Relaxed surfaces of Rh2ZnB (Cmcm)

Miller indices refer to the conventional cell with roughly a = 2.9 Å, b = 11.7 Å, c = 5.7 Å. A slab's termination, or an adsorbate's site, needn't be the most stable one. Unless it was free, the lattice is the bulk crystal's, which may come from another functional.

A (010) slab (6 B, 12 Rh and 6 Zn atoms), relaxed in r2SCAN:
24
Lattice="2.903 0 0 0 5.6708 0 0 0 31.5296" pbc="T T F"
Zn 0 1.418 7.344
Rh 1.452 2.838 8.877
Rh 1.452 5.668 8.877
B 0 4.253 9.522
B 1.452 1.418 10.427
Rh 0 2.843 11.236
Rh 0 5.663 11.236
Zn 1.452 1.418 12.907
Zn 1.452 4.253 12.874
Rh 0 0.002 14.567
Rh 0 2.834 14.567
B 1.452 4.253 15.34
B 0 1.418 16.19
Rh 1.452 2.837 16.963
Rh 1.452 5.669 16.963
Zn 0 4.253 18.622
Zn 0 1.418 18.655
Rh 1.452 0.008 20.294
Rh 1.452 2.828 20.294
B 0 4.253 21.103
B 1.452 1.418 22.008
Rh 0 0.003 22.653
Rh 0 2.833 22.653
Zn 1.452 4.253 24.186

A (010) slab (6 B, 12 Rh and 6 Zn atoms), relaxed in r2SCAN with the first 8 atoms held:
24
Lattice="2.903 0 0 0 5.6708 0 0 0 29.923" pbc="T T F"
Rh 1.452 0.001 12.914
Rh 1.452 2.835 12.914
B 0 4.253 13.691
B 1.452 1.418 14.539
Rh 0 2.836 15.316
Rh 0 5.67 15.316
Zn 1.452 1.418 17.009
Zn 1.452 4.253 16.965
Rh 0 0.018 7.259
Rh 0 2.818 7.259
B 1.452 4.253 7.791
B 0 1.418 8.807
Rh 1.452 2.847 9.596
Rh 1.452 5.659 9.596
Zn 0 4.253 11.225
Zn 0 1.418 11.259
Rh 0 2.839 18.671
Rh 0 5.667 18.671
B 1.452 4.253 19.44
B 0 1.418 20.243
Rh 1.452 0.014 21.093
Rh 1.452 2.821 21.093
Zn 0 4.253 22.638
Zn 0 1.418 22.704

A (130) slab (10 B, 20 Rh and 10 Zn atoms), relaxed in r2SCAN:
40
Lattice="5.6708 0 0 0 7.2082 0 0 0 25.263" pbc="T T F"
B 4.253 4.649 7.64
Zn 1.418 0.915 7.83
Zn 4.253 0.914 7.818
Rh 0 3.174 7.926
Rh 2.835 3.174 7.926
Rh -0.001 5.979 8.286
Rh 2.836 5.979 8.286
B 1.418 4.48 8.773
B 4.253 2.83 9.442
Rh 0.003 1.296 10.108
Rh 2.833 1.296 10.108
Zn 1.418 6.321 10.417
Zn 4.253 6.292 10.356
Rh 0.005 4.081 10.509
Rh 2.83 4.081 10.509
B 1.418 2.585 11.105
B 4.253 1.07 11.741
Rh 2.837 6.812 12.524
Rh 5.67 6.812 12.524
Zn 4.253 4.558 12.605
Rh 0.001 2.343 12.739
Rh 2.834 2.343 12.739
Zn 1.418 4.597 12.658
B 1.418 0.877 13.522
B 4.253 6.571 14.158
Zn 4.253 2.835 14.846
Rh 2.841 5.075 14.754
Rh 5.665 5.075 14.754
Zn 1.418 2.863 14.907
Rh 2.838 0.651 15.155
Rh 5.668 0.651 15.155
B 1.418 6.326 15.821
B 4.253 4.675 16.49
Rh 0.001 3.176 16.977
Rh 2.835 3.176 16.977
Rh 0 5.981 17.337
Rh 2.836 5.981 17.337
Zn 1.418 1.034 17.445
Zn 4.253 1.032 17.433
B 1.418 4.506 17.623

A (150) slab (12 B, 24 Rh and 12 Zn atoms), relaxed in r2SCAN:
48
Lattice="5.6708 0 0 0 9.2557 0 0 0 25.1161" pbc="T T F"
Zn 1.418 5.889 7.252
Rh 0.004 7.997 7.704
Rh 2.832 7.997 7.704
B 4.253 0.233 7.772
Rh 0.005 1.337 8.731
Rh 2.83 1.337 8.731
Zn 1.418 3.5 8.767
Zn 4.253 3.48 8.77
B 1.418 9.004 8.83
B 4.253 7.192 9.024
Rh 2.843 5.612 9.329
Rh 5.663 5.612 9.329
Rh 0.001 8.182 10.41
Rh 2.834 8.182 10.41
B 1.418 6.579 10.604
Zn 4.253 1.117 10.799
B 4.253 4.927 10.805
Zn 1.418 1.12 10.863
Rh 0.004 3.316 11.136
Rh 2.831 3.316 11.136
Rh 0.001 5.906 12.114
Rh 2.834 5.906 12.114
B 1.418 4.272 12.444
Zn 4.253 8.106 12.535
Zn 1.418 8.129 12.581
B 4.253 2.707 12.673
Rh 2.837 1.073 13.002
Rh 5.67 1.073 13.002
Rh 2.839 3.663 13.981
Rh 5.667 3.663 13.981
B 1.418 2.052 14.311
Zn 1.418 5.862 14.317
Zn 4.253 5.86 14.253
B 4.253 0.4 14.512
Rh 2.837 8.053 14.706
Rh 5.67 8.053 14.706
Rh 0.007 1.368 15.787
Rh 2.828 1.368 15.787
B 1.418 9.043 16.092
Zn 1.418 3.5 16.346
Zn 4.253 3.479 16.349
B 4.253 7.232 16.286
Rh 2.841 5.642 16.385
Rh 5.666 5.642 16.385
B 1.418 6.747 17.344
Rh 2.839 8.238 17.412
Rh 5.667 8.238 17.412
Zn 4.253 1.091 17.864

A (041) slab (8 B, 16 Rh and 8 Zn atoms), relaxed in r2SCAN:
32
Lattice="2.903 0 0 -1.4515 12.7133 0 0 0 24.1696" pbc="T T F"
Rh 0 1.75 7.265
Zn 1.452 6.281 7.663
Rh 0 11.119 8.196
B 1.452 12.625 8.164
B 1.452 2.77 8.382
Rh 0 4.368 8.446
Zn 1.452 9.007 8.693
Rh 1.452 0.874 9.434
Rh 0 7.02 9.655
Zn 1.452 11.516 10.279
B 0 4.961 10.454
Rh 1.452 3.36 10.578
B 1.452 7.907 11.036
Rh 0 9.494 11.017
Zn 0 1.339 11.499
Rh 1.452 5.916 11.781
Rh 0 11.989 12.388
Zn 0 3.852 12.671
B 0 9.997 13.133
Rh 1.452 8.41 13.152
Rh 1.452 1.831 13.591
B 0 0.23 13.716
Zn 0 6.388 13.891
Rh 1.452 10.884 14.515
Rh 1.452 4.317 14.736
Zn 0 8.897 15.476
Rh 0 0.823 15.723
B 1.452 2.421 15.788
B 0 5.279 16.006
Rh 1.452 6.785 15.973
Zn 0 11.624 16.507
Rh 0 3.441 16.904
